Relaxed structures: C2/m NbSb2(20-1) on I-42d SiO2(100)

4 cells of NbSb2(20-1) on 3 of SiO2(100), with [010] along [001]; the film is strained by +0.3% and −0.2% in the plane and +0.2% along its normal. The learned potential PET-MAD placed the film on the substrate, for up to three pairs of terminations. DFT then relaxed up to 6 Å on each side of the interface, with the rest of the substrate held and the rest of the film rigid, and the same atoms of each slab alone.

The interface (24 Nb, 96 O, 48 Sb and 48 Si atoms), relaxed in r2SCAN+rVV10:
216
Lattice="0 7.2981 0 -14.6569 0 0 0 0 48" pbc="T T F"
O -10.569 0.757 7.01
O -5.684 0.757 7.01
O -0.798 0.757 7.01
O -13.589 2.741 7.684
O -8.704 2.741 7.684
O -3.818 2.741 7.684
Si -9.939 1.635 8.068
Si -5.054 1.635 8.068
Si -0.168 1.635 8.068
Si -12.487 3.279 8.647
Si -7.601 3.279 8.647
Si -2.716 3.279 8.647
O -11.031 2.753 8.797
O -6.146 2.753 8.797
O -1.26 2.753 8.797
O -14.115 1.015 9.445
O -9.229 1.015 9.445
O -4.343 1.015 9.445
O -12.794 4.591 9.467
O -7.909 4.591 9.467
O -3.023 4.591 9.467
O -10.913 6.358 10.124
O -6.028 6.358 10.124
O -1.142 6.358 10.124
Si -14.616 0.046 10.632
Si -9.73 0.046 10.632
Si -4.845 0.046 10.632
Si -12.168 5.525 10.677
Si -7.282 5.525 10.677
Si -2.396 5.525 10.677
O -13.365 6.47 11.167
O -8.48 6.47 11.167
O -3.594 6.47 11.167
O -10.299 0.913 11.872
O -5.414 0.913 11.872
O -0.528 0.913 11.872
O -11.689 4.554 11.865
O -6.803 4.554 11.865
O -1.917 4.554 11.865
O -13.435 2.737 12.571
O -8.55 2.737 12.571
O -3.664 2.737 12.571
Si -9.771 1.825 13.098
Si -4.886 1.825 13.098
Si 0 1.825 13.098
Si -12.214 3.649 13.098
Si -7.329 3.649 13.098
Si -2.443 3.649 13.098
O -10.993 2.737 13.625
O -6.107 2.737 13.625
O -1.221 2.737 13.625
O -14.13 0.912 14.319
O -9.244 0.912 14.319
O -4.359 0.912 14.319
O -12.741 4.561 14.319
O -7.856 4.561 14.319
O -2.97 4.561 14.319
O -10.993 6.386 15.014
O -6.107 6.386 15.014
O -1.221 6.386 15.014
Si -9.771 0 15.541
Si -4.886 0 15.541
Si 0 0 15.541
Si -12.214 5.474 15.541
Si -7.329 5.474 15.541
Si -2.443 5.474 15.541
O -13.435 6.386 16.068
O -8.55 6.386 16.068
O -3.664 6.386 16.068
O -10.299 0.912 16.762
O -5.413 0.912 16.762
O -0.527 0.912 16.762
O -11.687 4.561 16.762
O -6.801 4.561 16.762
O -1.916 4.561 16.762
O -13.435 2.737 17.457
O -8.55 2.737 17.457
O -3.664 2.737 17.457
Si -9.771 1.825 17.984
Si -4.886 1.825 17.984
Si 0 1.825 17.984
Si -12.214 3.649 17.984
Si -7.329 3.649 17.984
Si -2.443 3.649 17.984
O -10.993 2.737 18.511
O -6.107 2.737 18.511
O -1.221 2.737 18.511
O -14.13 0.912 19.205
O -9.244 0.912 19.205
O -4.359 0.912 19.205
O -12.741 4.561 19.205
O -7.856 4.561 19.205
O -2.97 4.561 19.205
O -10.993 6.386 19.899
O -6.107 6.386 19.899
O -1.221 6.386 19.899
Si -9.771 0 20.427
Si -4.886 0 20.427
Si 0 0 20.427
Si -12.214 5.474 20.427
Si -7.329 5.474 20.427
Si -2.443 5.474 20.427
O -13.424 6.392 20.93
O -8.552 6.382 20.931
O -3.661 6.375 20.943
O -1.989 4.384 21.513
O -11.833 4.445 21.593
O -5.276 0.848 21.724
O -10.159 0.914 21.702
O -6.896 4.56 21.673
O -0.416 0.837 21.755
O -4.215 3.151 22.511
O -9.116 3.262 22.453
O -14.008 3.09 22.607
Si -12.532 3.691 22.844
Si -7.607 3.699 22.842
Si -2.702 3.679 22.778
Si -5.211 1.933 22.905
Si -10.072 2.016 22.881
Si -0.332 1.852 23.025
O -6.739 2.378 23.061
O -1.832 2.415 23.227
O -11.58 2.451 23.19
O -2.708 4.845 23.864
O -12.546 4.762 24.029
O -7.546 4.516 24.222
O -9.522 1.504 24.317
O -4.788 1.343 24.354
O -10.333 6.309 24.411
O -14.583 1.249 24.466
O -5.361 6.065 24.707
O -7.768 7.041 24.758
Si -11.764 5.774 24.987
O -0.512 6.066 24.972
Si -9.314 0.102 25.075
Si -6.908 5.708 25.075
Si -2.075 5.678 25.064
O -2.898 7.087 25.113
Si -4.482 0.038 25.238
O -12.722 7.036 25.248
Si -14.305 0.058 25.585
O -2.411 4.804 26.366
O -11.415 5.029 26.371
O -7.028 5.367 26.627
Sb -9.28 0.106 27.749
Sb -12.38 1.908 27.708
Sb -5.029 0.108 27.817
Sb -5.038 3.549 27.835
Sb -1.849 1.908 27.851
Sb -9.273 3.586 28.015
Sb -12.445 5.408 28.022
Sb -1.868 5.439 28.163
Nb -14.463 0.059 28.56
Nb -7.141 5.495 28.58
Nb -7.109 1.865 28.745
Nb -14.436 3.578 28.821
Nb -11.498 0.047 29.812
Nb -4.194 5.489 29.837
Nb -4.179 1.816 29.926
Nb -11.504 3.628 29.954
Sb -2.056 0.081 30.429
Sb -9.393 1.834 30.444
Sb -9.397 5.499 30.401
Sb -2.107 3.581 30.48
Sb -6.267 0.004 30.819
Sb -13.578 1.784 30.817
Sb -6.247 3.677 30.816
Sb -13.604 5.497 30.836
Sb -11.697 0.01 32.836
Sb -4.368 1.835 32.836
Sb -11.697 3.659 32.836
Sb -4.368 5.484 32.836
Sb -8.548 1.82 33.152
Sb -1.22 3.645 33.152
Sb -8.548 5.469 33.152
Sb -1.22 7.294 33.152
Nb -6.45 0.006 33.785
Nb -13.779 1.831 33.785
Nb -6.45 3.655 33.785
Nb -13.779 5.48 33.785
Nb -3.502 0.011 34.947
Nb -10.83 1.836 34.947
Nb -3.502 3.66 34.947
Nb -10.83 5.485 34.947
Sb -8.735 0.014 35.579
Sb -1.407 1.838 35.579
Sb -8.735 3.663 35.579
Sb -1.407 5.487 35.579
Sb -12.913 0.007 35.897
Sb -5.584 1.831 35.897
Sb -12.913 3.656 35.897
Sb -5.584 5.48 35.897
Sb -3.685 0.012 37.876
Sb -11.013 1.837 37.876
Sb -3.685 3.661 37.876
Sb -11.013 5.486 37.876
Sb -7.852 0.009 38.26
Sb -0.524 1.834 38.26
Sb -7.852 3.658 38.26
Sb -0.524 5.483 38.26
Nb -13.089 0.01 38.809
Nb -5.761 1.834 38.809
Nb -13.089 3.659 38.809
Nb -5.761 5.484 38.809
Nb -10.171 0.012 39.905
Nb -2.843 1.836 39.905
Nb -10.171 3.661 39.905
Nb -2.843 5.485 39.905
Sb -0.733 0.014 40.719
Sb -8.062 1.838 40.719
Sb -0.733 3.663 40.719
Sb -8.062 5.487 40.719
Sb -4.846 0.011 40.979
Sb -12.175 1.835 40.979
Sb -4.846 3.66 40.979
Sb -12.175 5.484 40.979

The strained slab of C2/m NbSb2(20-1) alone (24 Nb and 48 Sb atoms), relaxed in r2SCAN+rVV10:
72
Lattice="0 7.2981 0 -14.6569 0 0 0 0 26.88" pbc="T T F"
Sb -12.368 1.806 6.885
Sb -5.039 3.63 6.885
Sb -12.368 5.455 6.885
Sb -5.039 7.279 6.885
Sb -1.815 1.806 6.997
Sb -9.144 3.63 6.997
Sb -1.815 5.455 6.997
Sb -9.144 7.279 6.997
Nb -7.048 1.805 7.848
Nb -14.376 3.63 7.848
Nb -7.048 5.455 7.848
Nb -14.376 7.279 7.848
Nb -4.168 1.805 8.966
Nb -11.496 3.63 8.966
Nb -4.168 5.454 8.966
Nb -11.496 7.279 8.966
Sb -9.378 1.805 9.467
Sb -2.05 3.63 9.466
Sb -9.378 5.454 9.467
Sb -2.05 7.279 9.467
Sb -13.554 1.806 9.919
Sb -6.225 3.63 9.919
Sb -13.554 5.455 9.919
Sb -6.225 7.279 9.919
Sb -4.34 1.808 11.912
Sb -11.668 3.633 11.912
Sb -4.34 5.457 11.912
Sb -11.668 7.282 11.912
Sb -8.52 1.794 12.228
Sb -1.192 3.618 12.228
Sb -8.52 5.443 12.228
Sb -1.192 7.267 12.228
Nb -13.75 1.804 12.861
Nb -6.422 3.629 12.861
Nb -13.75 5.453 12.861
Nb -6.422 7.278 12.861
Nb -10.802 1.809 14.023
Nb -3.473 3.634 14.023
Nb -10.802 5.458 14.023
Nb -3.473 7.283 14.023
Sb -1.378 1.812 14.655
Sb -8.707 3.637 14.655
Sb -1.378 5.461 14.655
Sb -8.707 7.286 14.655
Sb -5.556 1.805 14.973
Sb -12.884 3.63 14.973
Sb -5.556 5.454 14.973
Sb -12.884 7.279 14.973
Sb -10.985 1.81 16.953
Sb -3.656 3.635 16.953
Sb -10.985 5.459 16.953
Sb -3.656 7.284 16.953
Sb -0.495 1.807 17.337
Sb -7.824 3.632 17.337
Sb -0.495 5.456 17.337
Sb -7.824 7.281 17.337
Nb -5.732 1.808 17.885
Nb -13.061 3.633 17.885
Nb -5.732 5.457 17.885
Nb -13.061 7.282 17.885
Nb -2.814 1.81 18.981
Nb -10.143 3.634 18.981
Nb -2.814 5.459 18.981
Nb -10.143 7.283 18.981
Sb -8.033 1.812 19.796
Sb -0.705 3.636 19.796
Sb -8.033 5.461 19.796
Sb -0.705 7.285 19.796
Sb -12.146 1.809 20.056
Sb -4.818 3.633 20.056
Sb -12.146 5.458 20.056
Sb -4.818 7.282 20.056
